Relaxed structures: Im-3m Li(100) on I4/mmm Hf3Te2(001)

9 cells of Li(100) on 8 of Hf3Te2(001), with [010] along [1-10]; the film is strained by −0.1% and −0.1% in the plane and +0.4% along its normal. The learned potential PET-MAD placed the film on the substrate, for up to three pairs of terminations. DFT then relaxed up to 6 Å on each side of the interface, with the rest of the substrate held and the rest of the film rigid, and the same atoms of each slab alone.

The interface (Hf48Li63Te32), relaxed in r2SCAN+rVV10:
143
Lattice="7.3601 7.3601 0 -7.3601 7.3601 0 0 0 40.96" pbc="T T F"
Te -1.835 1.838 6.81
Te -5.515 5.519 6.81
Te -1.835 5.519 6.81
Te 1.845 5.519 6.81
Te -5.515 9.199 6.81
Te -1.835 9.198 6.81
Te 1.845 9.198 6.81
Te -1.835 12.879 6.81
Hf -3.678 3.678 8.132
Hf 0.002 3.678 8.132
Hf -7.358 7.358 8.132
Hf -3.678 7.358 8.132
Hf 0.002 7.358 8.132
Hf 3.682 7.358 8.132
Hf -3.678 11.038 8.132
Hf 0.002 11.038 8.132
Hf -1.838 1.838 9.816
Hf -5.518 5.518 9.816
Hf -1.838 5.518 9.816
Hf 1.842 5.518 9.816
Hf -5.518 9.198 9.816
Hf -1.838 9.198 9.816
Hf 1.842 9.198 9.816
Hf -1.838 12.878 9.816
Hf 0 0 11.516
Hf -3.68 3.68 11.516
Hf 0 3.68 11.516
Hf 3.68 3.68 11.516
Hf -3.68 7.36 11.516
Hf 0 7.36 11.516
Hf 3.68 7.36 11.516
Hf 0 11.04 11.516
Te -1.84 1.84 12.831
Te 1.84 1.84 12.831
Te -5.52 5.52 12.831
Te -1.84 5.52 12.831
Te 1.84 5.52 12.831
Te 5.52 5.52 12.831
Te -1.84 9.2 12.831
Te 1.84 9.2 12.831
Te 0 0 15.914
Te -3.68 3.68 15.914
Te 0 3.68 15.914
Te 3.68 3.68 15.914
Te -3.68 7.36 15.914
Te 0 7.36 15.914
Te 3.68 7.36 15.914
Te 0 11.04 15.914
Hf -1.84 1.84 17.229
Hf 1.84 1.84 17.229
Hf -5.52 5.52 17.229
Hf -1.84 5.52 17.229
Hf 1.84 5.52 17.229
Hf 5.52 5.52 17.229
Hf -1.84 9.2 17.229
Hf 1.84 9.2 17.229
Hf -0.014 3.68 18.927
Hf 3.68 3.684 18.914
Hf -3.68 7.357 18.914
Hf 0.014 7.36 18.927
Hf 7.346 7.36 18.927
Hf 0.014 11.04 18.927
Hf 3.68 7.395 18.954
Hf 3.68 11.006 18.954
Hf 1.813 1.84 20.545
Hf -1.813 9.201 20.544
Hf -5.501 5.509 20.584
Hf -1.86 5.509 20.585
Hf 1.86 5.532 20.586
Hf 5.5 5.532 20.585
Hf -1.81 1.841 20.682
Hf 1.81 9.201 20.681
Te -3.68 7.427 21.915
Te -3.68 10.974 21.916
Te -3.681 3.705 22.017
Te 0.07 3.729 21.954
Te -7.29 7.312 21.953
Te -0.07 7.313 21.954
Te 3.68 7.337 22.017
Te -0.07 11.089 21.954
Li 0.532 1.84 23.792
Li -0.54 9.201 23.791
Li -1.661 3.795 23.945
Li 3.678 5.217 23.931
Li -3.684 5.831 23.936
Li 5.701 7.249 23.945
Li 1.659 7.251 23.945
Li 1.658 11.154 23.946
Li 3.68 9.202 24.023
Li -3.684 9.202 24.417
Li 1.108 4.358 25.219
Li -6.251 6.689 25.235
Li -1.111 6.687 25.228
Li -1.111 11.72 25.222
Li -1.295 1.842 26.044
Li -3.68 4.095 26.05
Li 3.68 6.95 26.046
Li 1.294 9.201 26.044
Li 1.439 1.846 26.993
Li 3.679 4.188 26.982
Li -3.679 6.858 26.986
Li -1.44 9.205 26.992
Li -1.166 4.431 27.238
Li 1.169 6.61 27.237
Li 6.19 6.611 27.239
Li 1.167 11.79 27.238
Li 3.68 9.201 27.588
Li -1.227 1.842 28.996
Li -3.68 4.295 28.996
Li 1.227 4.295 28.996
Li -6.133 6.749 28.996
Li -1.227 6.749 28.996
Li 3.68 6.749 28.996
Li -3.68 9.202 28.996
Li 1.227 9.202 28.996
Li -1.227 11.655 28.996
Li 1.224 1.844 30.686
Li -1.229 4.298 30.686
Li 3.677 4.298 30.686
Li -3.683 6.751 30.686
Li 1.224 6.751 30.686
Li 6.131 6.751 30.686
Li -1.229 9.204 30.686
Li 3.677 9.204 30.686
Li 1.224 11.658 30.686
Li -1.23 1.849 32.368
Li -3.684 4.303 32.368
Li 1.223 4.303 32.368
Li -6.137 6.756 32.368
Li -1.23 6.756 32.368
Li 3.676 6.756 32.368
Li -3.684 9.209 32.368
Li 1.223 9.209 32.368
Li -1.23 11.663 32.368
Li 1.219 1.851 34.224
Li -1.234 4.305 34.224
Li 3.673 4.305 34.224
Li -3.687 6.758 34.224
Li 1.219 6.758 34.224
Li 6.126 6.758 34.224
Li -1.234 9.211 34.224
Li 3.673 9.211 34.224
Li 1.219 11.665 34.224

The strained slab of Im-3m Li(100) alone (Li63), relaxed in r2SCAN+rVV10:
63
Lattice="7.3601 7.3601 0 -7.3601 7.3601 0 0 0 24" pbc="T T F"
Li 1.225 1.847 6.709
Li -1.228 4.3 6.709
Li 3.678 4.3 6.709
Li -3.682 6.754 6.709
Li 1.225 6.753 6.709
Li 6.132 6.753 6.709
Li -1.228 9.207 6.709
Li 3.678 9.207 6.709
Li 1.225 11.66 6.709
Li -1.227 1.845 8.585
Li -3.681 4.298 8.585
Li 1.226 4.298 8.585
Li -6.134 6.752 8.585
Li -1.227 6.752 8.585
Li 3.679 6.752 8.585
Li -3.681 9.205 8.585
Li 1.226 9.205 8.585
Li -1.227 11.658 8.585
Li 1.228 1.842 10.342
Li -1.225 4.296 10.342
Li 3.681 4.295 10.342
Li -3.679 6.749 10.342
Li 1.228 6.749 10.342
Li 6.135 6.749 10.342
Li -1.225 9.202 10.342
Li 3.681 9.202 10.342
Li 1.228 11.656 10.342
Li -1.224 1.84 12.001
Li -3.677 4.293 12.001
Li 1.23 4.293 12.001
Li -6.13 6.746 12.001
Li -1.224 6.746 12.001
Li 3.683 6.746 12.001
Li -3.677 9.2 12.001
Li 1.23 9.2 12.001
Li -1.224 11.653 12.001
Li 1.227 1.842 13.691
Li -1.226 4.295 13.691
Li 3.68 4.295 13.691
Li -3.68 6.749 13.691
Li 1.227 6.749 13.691
Li 6.134 6.749 13.691
Li -1.226 9.202 13.691
Li 3.68 9.202 13.691
Li 1.227 11.656 13.691
Li -1.228 1.847 15.373
Li -3.681 4.301 15.373
Li 1.226 4.301 15.373
Li -6.134 6.754 15.373
Li -1.228 6.754 15.373
Li 3.679 6.754 15.373
Li -3.681 9.207 15.373
Li 1.226 9.207 15.373
Li -1.228 11.661 15.373
Li 1.222 1.849 17.228
Li -1.231 4.303 17.228
Li 3.676 4.303 17.228
Li -3.684 6.756 17.228
Li 1.222 6.756 17.228
Li 6.129 6.756 17.228
Li -1.231 9.209 17.228
Li 3.676 9.209 17.228
Li 1.222 11.663 17.228
